Relaxed structures from a DFT study of these cases:
- a 2-atom Mo cluster on hydroxylated monoclinic HfO2(-111), with 2.3 terminal OH and 2.3 bridging OH per nm²
- a single Mo adatom on hydroxylated monoclinic HfO2(-111), with 2.3 terminal OH and 2.3 bridging OH per nm²
- a 3-atom Mo cluster on hydroxylated monoclinic HfO2(-111), with 2.3 terminal OH and 2.3 bridging OH per nm²
- a 4-atom Mo cluster on hydroxylated monoclinic HfO2(-111), with 2.3 terminal OH and 2.3 bridging OH per nm²
- a 5-atom Mo cluster on hydroxylated monoclinic HfO2(-111), with 2.3 terminal OH and 2.3 bridging OH per nm²
- a 6-atom Mo cluster on hydroxylated monoclinic HfO2(-111), with 2.3 terminal OH and 2.3 bridging OH per nm²

They can include metastable forms and reference structures, such as a clean host or a free molecule. Learned potentials proposed many of the starting structures, and made any amorphous part.

A slab (H12Hf36Mo6O78), relaxed in rev-vdW-DF2 with the first 45 atoms held:
132
Lattice="11.8704 0 0 -4.9449 11.0328 0 0 0 29.8" pbc="T T F"
H 5.752 0.768 2.002
H 0.146 4.445 2.002
H 6.412 8.123 2.002
O 6.536 0.736 2.554
O 0.931 4.414 2.554
O 7.197 8.091 2.554
H 7.313 2.318 2.788
H 1.708 5.995 2.788
H -3.897 9.673 2.788
O 7.826 3.063 3.194
O 2.221 6.74 3.194
O -3.384 10.418 3.194
O 10.59 0.437 3.717
O 4.985 4.115 3.717
O -0.62 7.792 3.717
O 4.18 0.523 3.891
O -1.425 4.201 3.891
O 4.84 7.878 3.891
O 1.743 1.993 4.308
Hf 9.5 2.306 4.263
O 8.008 5.67 4.308
Hf 3.895 5.984 4.263
O 2.403 9.348 4.308
Hf -1.71 9.662 4.263
Hf 6.26 0.164 4.484
O 8.253 0.694 4.527
Hf 3.756 2.563 4.467
Hf 0.655 3.842 4.484
O 2.648 4.372 4.527
Hf -1.849 6.241 4.467
Hf 6.92 7.519 4.484
O -2.957 8.05 4.527
Hf 4.416 9.918 4.467
Hf 0.508 0.409 4.787
Hf 6.773 4.087 4.787
Hf 1.168 7.764 4.787
O 5.818 2.115 5.187
O 0.212 5.793 5.187
O 6.478 9.47 5.187
O -0.556 2.245 5.378
O 5.71 5.923 5.378
O 0.105 9.6 5.378
O 8.502 3.201 5.728
O 2.897 6.879 5.728
O -2.708 10.556 5.728
O 3.704 2.792 6.437
O -1.92 6.462 6.453
O 4.376 10.132 6.456
O 6.625 0.148 6.805
O 1.007 3.843 6.802
O 7.298 7.528 6.839
O 0.208 0.278 6.975
O 6.464 3.978 6.951
O 0.862 7.662 6.967
Hf 5.495 1.98 7.301
Hf -0.145 5.671 7.338
Hf 6.167 9.329 7.319
O 4.21 0.419 7.571
Hf -0.265 2.284 7.564
O -1.395 4.067 7.596
Hf 5.999 5.973 7.559
O 4.877 7.774 7.588
Hf 0.386 9.646 7.606
O 9.635 1.651 7.715
O 4.025 5.371 7.712
O -1.59 9.03 7.737
Hf 8.507 3.474 7.769
Hf 2.897 7.188 7.767
Hf -2.691 10.85 7.761
Hf 8.358 0.102 8.022
Hf 2.752 3.809 7.986
Hf -2.808 7.436 8.091
O 1.778 1.816 8.341
O 8.003 5.454 8.385
O 2.423 9.164 8.388
O 7.222 1.939 8.535
O 1.623 5.645 8.549
O -3.967 9.298 8.656
O 4.535 2.989 8.867
O -1.11 6.564 8.921
O 5.208 10.258 8.932
O -0.265 2.545 9.61
O 5.982 6.313 9.622
O 0.384 10.003 9.63
O 8.831 3.488 9.924
O 3.236 7.22 9.938
O -2.348 10.958 9.905
O 8.046 0.006 10.136
O 2.418 3.704 10.1
O -3.205 7.291 10.227
Hf 1.503 1.71 10.494
Hf 7.718 5.34 10.509
Hf 2.095 9.079 10.537
O 5.584 1.437 10.842
Hf 4.487 3.265 10.829
Hf 1.972 5.652 10.781
Hf -3.544 9.359 10.82
Hf 7.585 1.931 10.859
O -0.004 5.016 10.888
O 0.902 7.47 10.909
Hf 5.17 10.566 10.892
O 0.257 0.123 10.95
O 6.489 3.79 10.98
Hf -1.254 3.396 11.139
Hf -1.116 6.858 11.065
Hf 5.007 7.167 11.134
O 6.373 8.785 11.179
Hf -0.651 10.919 11.19
O -1.473 8.89 11.268
O 9.678 1.53 11.507
O 3.996 5.29 11.507
O 3.26 1.796 11.619
O 3.919 9.014 11.615
O 9.376 5.06 11.752
O 0.464 2.606 12.18
O 6.63 6.26 12.191
O 1.082 10.094 12.163
O -2.458 10.493 12.631
H 1.604 10.832 12.598
H 0.931 3.311 12.677
H 7.225 6.825 12.75
O 7.311 1.396 12.815
O 1.657 5.413 12.91
H 2.08 0.165 13.167
H 8.112 1.383 13.364
H 2.507 5.408 13.388
Mo -1.769 8.634 13.512
Mo -2.181 5.928 13.607
Mo -0.013 6.428 13.895
Mo -3.156 7.67 15.175
Mo -0.454 8.336 15.434
Mo -1.53 6.447 16.193
